Relaxed structures from a DFT study of these cases:
- the reaction benzaldehyde → benzaldehyde* (bound by its C and its O) on amorphous Al2O3 with 7.2 OH per nm²
- the reaction O-H* + benzaldehyde → O-(benzaldehyde·H)* on amorphous Al2O3 with 7.2 OH per nm²
- benzaldehyde adsorbed on amorphous Al2O3 with 7.2 OH per nm²

They can include metastable forms and reference structures, such as a clean host or a free molecule. Learned potentials proposed many of the starting structures, and made any amorphous part.

A slab (Al36H14O61), relaxed in r2SCAN+rVV10 with the first 52 atoms held:
111
Lattice="10.3634 0 0 -0.0736 10.699 0 0 0 32.5" pbc="T T F"
H 0.559 4.656 6
H 9.607 0.713 6.198
H 5.632 10.403 6.731
O 0.467 5.129 6.828
O 9.748 10.666 6.761
H 9.216 6.821 7.071
O 5.081 10.394 7.52
H 5.85 3.325 7.611
H 1.074 0.032 7.696
O 8.667 6.339 7.703
O 9.895 2.857 7.856
O 7.309 9.059 7.923
O 7.394 1.112 8.008
O 5.21 2.731 8.013
O 2.407 3.369 8.13
Al 9.449 4.684 8.081
Al 1.776 5.05 8.104
O 2.843 6.349 8.106
Al 8.641 10.293 8.097
O 1.708 0.529 8.281
Al 1.059 2.227 8.485
Al 5.694 1.061 8.626
O 7.882 4.029 8.639
O 9.609 8.793 8.656
Al 8.473 2.212 8.85
Al 5.698 9.097 8.78
Al 8.071 7.672 8.858
O 3.776 9.044 9.201
Al 3.864 3.176 9.336
O 0.419 4.942 9.326
O 9.387 0.712 9.424
Al 3.141 7.388 9.432
O 4.031 1.361 9.509
O 6.329 7.542 9.528
Al 2.936 10.63 9.5
O 5.972 10.427 9.972
Al 6.879 4.149 10.114
O 0.801 2.328 10.245
O 5.134 4.168 10.174
Al 10.305 8.272 10.16
O 1.593 7.613 10.329
O 9.011 7.104 10.36
O 7.605 2.534 10.503
O 2.728 4.054 10.619
Al 0.226 0.58 10.739
O 4.096 6.629 10.674
Al 0.954 4.024 10.782
O 1.936 10.629 10.955
O 7.274 5.504 11.122
Al 5.875 6.843 11.183
O 9.971 9.604 11.252
Al 4.009 4.947 11.604
Al 5.862 10.115 11.642
Al 8.897 5.936 11.704
O 10.074 4.56 11.965
Al 8.001 1.79 12.092
Al 1.99 7.278 12.08
O 9.726 1.317 12.181
O 6.354 8.445 12.186
O 4.365 10.542 12.507
O 6.868 0.537 12.566
O 2.471 5.647 12.563
O 5.229 5.974 12.615
O 0.282 7.431 12.668
Al 2.536 10.392 12.686
O 4.495 3.605 12.821
Al 10.087 9.138 12.902
O 2.75 8.52 13.075
O 2.262 1.453 13.28
O 7.62 3.011 13.299
O 8.627 5.932 13.506
O 0.894 10.228 13.512
Al 0.354 1.207 13.701
Al 3.481 2.545 13.772
Al 9.724 4.388 13.845
Al 5.996 3.302 13.871
Al 7.06 8.527 13.868
O 8.808 8.585 13.936
Al 5.316 0.219 14.065
Al 2.26 5.399 14.29
Al 5.131 6.151 14.315
O 0.126 2.867 14.369
O 5.001 1.896 14.498
Al 9.943 7.069 14.459
O 0.567 5.544 14.575
H 1.597 3.333 14.837
O 2.543 3.704 14.788
O 6.485 7.154 14.791
O 6.568 9.973 14.781
O 9.382 0.752 14.85
O 6.029 4.731 14.929
O 3.488 6.546 14.887
Al 2.833 8.348 14.949
O 3.821 10.016 14.918
Al 7.632 5.667 15.088
O 0.969 8.076 15.184
O 8.642 4.217 15.361
Al 8.897 2.439 15.477
Al 8.01 0.022 15.728
O 8.845 6.781 15.944
H 3.844 10.109 15.887
H 0.762 8.483 16.035
O 7.565 1.609 16.299
H 8.563 7.651 16.314
O 3.046 8.586 16.699
O 8.443 9.399 16.779
O 9.839 2.664 17.212
H 9.864 3.626 17.321
H 2.971 7.846 17.299
H 9.081 2.347 17.736
H 8.258 9.478 17.715

A slab (Al36C7H20O62), relaxed in r2SCAN+rVV10 with the first 52 atoms held:
125
Lattice="10.3634 0 0 -0.0736 10.699 0 0 0 32.5" pbc="T T F"
H 0.559 4.656 6
H 9.607 0.713 6.198
H 5.632 10.403 6.731
O 0.467 5.129 6.828
O 9.748 10.666 6.761
H 9.216 6.821 7.071
O 5.081 10.394 7.52
H 5.85 3.325 7.611
H 1.074 0.032 7.696
O 8.667 6.339 7.703
O 9.895 2.857 7.856
O 7.309 9.059 7.923
O 7.394 1.112 8.008
O 5.21 2.731 8.013
O 2.407 3.369 8.13
Al 9.449 4.684 8.081
Al 1.776 5.05 8.104
O 2.843 6.349 8.106
Al 8.641 10.293 8.097
O 1.708 0.529 8.281
Al 1.059 2.227 8.485
Al 5.694 1.061 8.626
O 7.882 4.029 8.639
O 9.609 8.793 8.656
Al 8.473 2.212 8.85
Al 5.698 9.097 8.78
Al 8.071 7.672 8.858
O 3.776 9.044 9.201
Al 3.864 3.176 9.336
O 0.419 4.942 9.326
O 9.387 0.712 9.424
Al 3.141 7.388 9.432
O 4.031 1.361 9.509
O 6.329 7.542 9.528
Al 2.936 10.63 9.5
O 5.972 10.427 9.972
Al 6.879 4.149 10.114
O 0.801 2.328 10.245
O 5.134 4.168 10.174
Al 10.305 8.272 10.16
O 1.593 7.613 10.329
O 9.011 7.104 10.36
O 7.605 2.534 10.503
O 2.728 4.054 10.619
Al 0.226 0.58 10.739
O 4.096 6.629 10.674
Al 0.954 4.024 10.782
O 1.936 10.629 10.955
O 7.274 5.504 11.122
Al 5.875 6.843 11.183
O 9.971 9.604 11.252
Al 4.009 4.947 11.604
Al 5.878 10.119 11.645
Al 8.891 5.928 11.705
O 10.068 4.552 11.959
Al 8.002 1.808 12.09
Al 1.99 7.284 12.08
O 9.73 1.321 12.199
O 6.364 8.45 12.199
O 4.381 10.536 12.515
O 6.888 0.534 12.581
O 2.47 5.655 12.554
O 5.236 5.971 12.614
O 0.283 7.441 12.675
Al 2.541 10.397 12.692
O 4.484 3.604 12.813
Al 10.089 9.141 12.902
O 2.749 8.531 13.075
O 7.594 3.105 13.176
O 2.294 1.44 13.299
O 8.628 5.933 13.511
O 0.88 10.239 13.531
Al 0.367 1.225 13.712
Al 3.502 2.545 13.802
Al 6.006 3.336 13.812
Al 9.707 4.351 13.827
Al 7.069 8.523 13.879
O 8.817 8.613 13.959
Al 5.335 0.219 14.065
Al 2.258 5.394 14.281
Al 5.15 6.148 14.315
O 0.224 2.885 14.38
O 5.055 1.904 14.488
Al 9.955 7.052 14.456
O 0.56 5.523 14.554
H 1.596 3.334 14.796
O 2.563 3.715 14.782
O 6.498 7.154 14.805
O 6.61 9.997 14.813
O 9.378 0.856 14.919
O 6.041 4.726 14.925
O 3.505 6.534 14.869
Al 2.858 8.33 14.944
O 3.845 9.994 14.933
Al 7.653 5.628 15.103
O 0.997 8.049 15.182
O 8.646 4.152 15.328
Al 8.017 10.671 15.718
Al 9.22 2.514 15.763
O 8.864 6.753 15.944
H 3.854 10.171 15.891
H 0.911 8.208 16.131
H 8.564 7.595 16.348
O 7.681 1.583 16.471
O 3.032 8.449 16.715
O 8.407 9.404 16.844
H 3.197 7.637 17.193
O 10.104 2.586 17.282
H 0.383 3.293 17.367
H 5.456 3.931 17.646
H 8.969 9.596 17.596
C 3.556 2.919 17.744
C 4.943 2.983 17.733
H 2.98 3.835 17.658
C 5.691 1.815 17.844
C 7.192 1.855 17.822
H 1.823 1.648 17.884
C 2.906 1.696 17.869
C 3.654 0.529 17.992
C 5.044 0.59 17.973
H 3.09 10.269 18.093
H 5.553 10.376 18.077
H 8.626 3.049 18.179
O 7.645 3.088 18.233
H 7.596 1.045 18.449
